Relaxed surfaces of Sc2CoSn2Cu (Pmc21)

Miller indices refer to the conventional cell with roughly a = 4.4 Å, b = 7.4 Å, c = 6.6 Å. A slab's termination, or an adsorbate's site, needn't be the most stable one. Unless it was free, the lattice is the bulk crystal's, which may come from another functional.

A (011) slab (6 Co, 6 Cu, 12 Sc and 12 Sn atoms), relaxed in PBEsol with the first 12 atoms held:
36
Lattice="4.3746 0 0 0 9.9229 0 0 0 27.6729" pbc="T T F"
Cu 2.187 3.129 12.427
Sc 0 5.12 12.37
Sn 0 8.177 12.414
Sc 2.187 0.237 12.476
Cu 2.187 7.159 13.244
Sn 0 2.174 13.328
Sn 2.187 4.923 14.456
Co 0 9.875 14.539
Sc 0 6.846 15.212
Sc 2.187 1.979 15.303
Co 0 4.062 15.287
Sn 2.187 8.94 15.285
Sn 0 3.789 7.412
Cu 2.187 8.814 7.642
Sc 0 0.71 7.681
Sc 2.187 5.741 7.701
Cu 2.187 2.793 8.227
Sn 0 7.723 8.301
Sn 2.187 0.636 9.587
Co 0 5.503 9.553
Sc 0 2.531 10.302
Co 0 9.612 10.3
Sn 2.187 4.605 10.376
Sc 2.187 7.588 10.379
Sn 0 2.559 17.319
Sc 2.187 4.485 17.382
Sc 0 9.456 17.367
Cu 2.187 7.646 17.597
Sn 0 6.304 18.069
Cu 2.187 1.549 18.211
Co 0 4.202 19.448
Co 0 8.326 19.53
Sn 2.187 9.401 19.82
Sc 2.187 6.382 20.039
Sc 0 1.492 20.059
Sn 2.187 3.425 20.372

A (112) slab (10 Co, 10 Cu, 20 Sc and 20 Sn atoms), relaxed in PBEsol with the first 16 atoms held:
60
Lattice="8.6443 0 0 4.2166 9.9911 0 0 0 26.0523" pbc="T T F"
Sn 7.44 4.158 11.184
Cu 9.612 9.212 11.173
Sn 1.042 1.494 12.396
Co 3.098 6.429 12.418
Cu 7.466 6.115 12.82
Sn 5.421 1.117 12.88
Sc 7.182 9.218 12.861
Sc 5.083 4.141 12.963
Sc 9.895 4.443 13.053
Sc 11.994 9.349 13.148
Sn 9.605 7.434 13.215
Co 7.549 2.425 13.278
Cu 3.182 2.071 13.645
Sn 5.227 7.008 13.657
Sn 7.473 4.344 14.869
Co 9.528 9.279 14.891
Sn 9.736 5.435 7.574
Sn 5.468 5.51 7.803
Cu 3.299 0.358 8.006
Sc 3.35 3.473 7.974
Sn 5.556 1.46 8.087
Sc 5.172 8.508 8.14
Sc 9.8 8.461 8.142
Sc 7.565 3.648 8.268
Sn 1.086 1.483 8.46
Co 7.675 6.556 8.511
Co 7.645 0.134 8.578
Cu 3.215 6.374 8.627
Co 5.31 3.453 9.794
Sn 7.474 8.609 9.939
Cu 9.69 3.318 10.264
Sc 9.377 6.345 10.436
Sn 11.833 8.257 10.376
Sc 3.513 1.6 10.546
Sc 7.32 1.348 10.592
Co 5.278 9.684 10.572
Sn 3.212 4.58 10.72
Sc 5.571 6.474 10.666
Sc 9.504 2.166 15.34
Sn 3.177 4.083 15.304
Cu 5.226 8.91 15.363
Sc 5.463 2.265 15.531
Sc 11.506 7.141 15.516
Sc 7.64 7.232 15.475
Sn 3.161 0.242 15.79
Sn 7.473 0.129 15.933
Co 5.352 5.222 15.929
Cu 9.594 5.015 16.2
Co 3.086 2.239 17.284
Cu 7.443 2.095 17.601
Sn 5.237 7.196 17.569
Co 11.682 8.297 17.684
Sc 5.306 0.095 17.81
Sc 7.292 5.046 17.824
Sc 1.031 0.204 17.917
Sn 9.559 7.049 17.907
Cu 7.397 8.428 17.89
Sc 3.211 5.132 18.012
Sn 5.198 3.137 18.341
Sn 9.635 3.2 18.288

A (102) slab (8 Co, 8 Cu, 16 Sc and 16 Sn atoms), relaxed in PBEsol with the first 20 atoms held:
48
Lattice="7.4557 0 0 0 10.9282 0 0 0 24.4821" pbc="T T F"
Sc 7.177 1.726 10.291
Sc 0.278 7.19 10.291
Sn 1.171 4.289 10.517
Sn 6.285 9.753 10.517
Sn 2.492 0.943 11.337
Sn 4.964 6.407 11.337
Sc 4.017 3.555 11.497
Sc 3.438 9.02 11.497
Cu 4.972 0.604 11.79
Cu 2.483 6.069 11.79
Co 1.297 2.661 12.692
Co 6.158 8.125 12.692
Sc 7.177 5.228 12.912
Sc 0.278 10.692 12.912
Sn 6.285 2.327 13.138
Sn 1.171 7.792 13.138
Sn 2.492 4.446 13.958
Sn 4.964 9.91 13.958
Sc 3.438 1.594 14.118
Sc 4.017 7.058 14.118
Sn 1.284 0.825 7.611
Sn 6.172 6.289 7.611
Sc 0.145 3.705 7.804
Sc 7.311 9.169 7.804
Co 6.391 0.574 8.449
Co 1.065 6.038 8.449
Sn 4.932 2.662 8.656
Sn 2.523 8.126 8.656
Sc 3.575 5.348 8.896
Sc 3.88 10.812 8.896
Cu 2.443 2.548 9.129
Cu 5.012 8.013 9.129
Co 6.166 4.661 9.757
Co 1.29 10.125 9.757
Cu 4.997 4.174 14.399
Cu 2.458 9.639 14.399
Co 6.164 0.731 15.311
Co 1.291 6.196 15.311
Sc 0.3 3.259 15.47
Sc 7.156 8.723 15.47
Sn 1.149 0.394 15.898
Sn 6.307 5.858 15.898
Cu 2.654 2.393 16.534
Cu 4.801 7.857 16.534
Sc 3.301 5.164 16.622
Sc 4.154 10.628 16.622
Sn 5.148 2.63 16.708
Sn 2.307 8.094 16.708

A (001) slab (4 Co, 4 Cu, 8 Sc and 8 Sn atoms), relaxed in PBEsol with the first 10 atoms held:
24
Lattice="4.3746 0 0 0 7.4557 0 0 0 26.69" pbc="T T F"
Sn 2.187 4.964 10.724
Sn 0 1.171 11.337
Cu 2.187 2.483 11.29
Sc 0 4.017 12.561
Sc 2.187 7.177 12.692
Sn 2.187 2.492 13.998
Co 0 1.297 14.054
Cu 2.187 4.972 14.564
Sn 0 6.285 14.611
Sc 0 3.438 15.835
Sn 2.187 2.293 7.798
Sn 0 6.268 7.832
Cu 2.187 4.89 8.013
Co 0 1.185 8.623
Sc 0 3.611 9.254
Sc 2.187 0.041 9.49
Co 0 6.204 10.656
Sc 2.187 0.331 16.001
Sn 2.187 4.929 17.189
Co 0 6.203 17.565
Sn 0 1.28 18.088
Cu 2.187 2.537 18.102
Sc 0 4.164 18.999
Sc 2.187 7.084 19.04
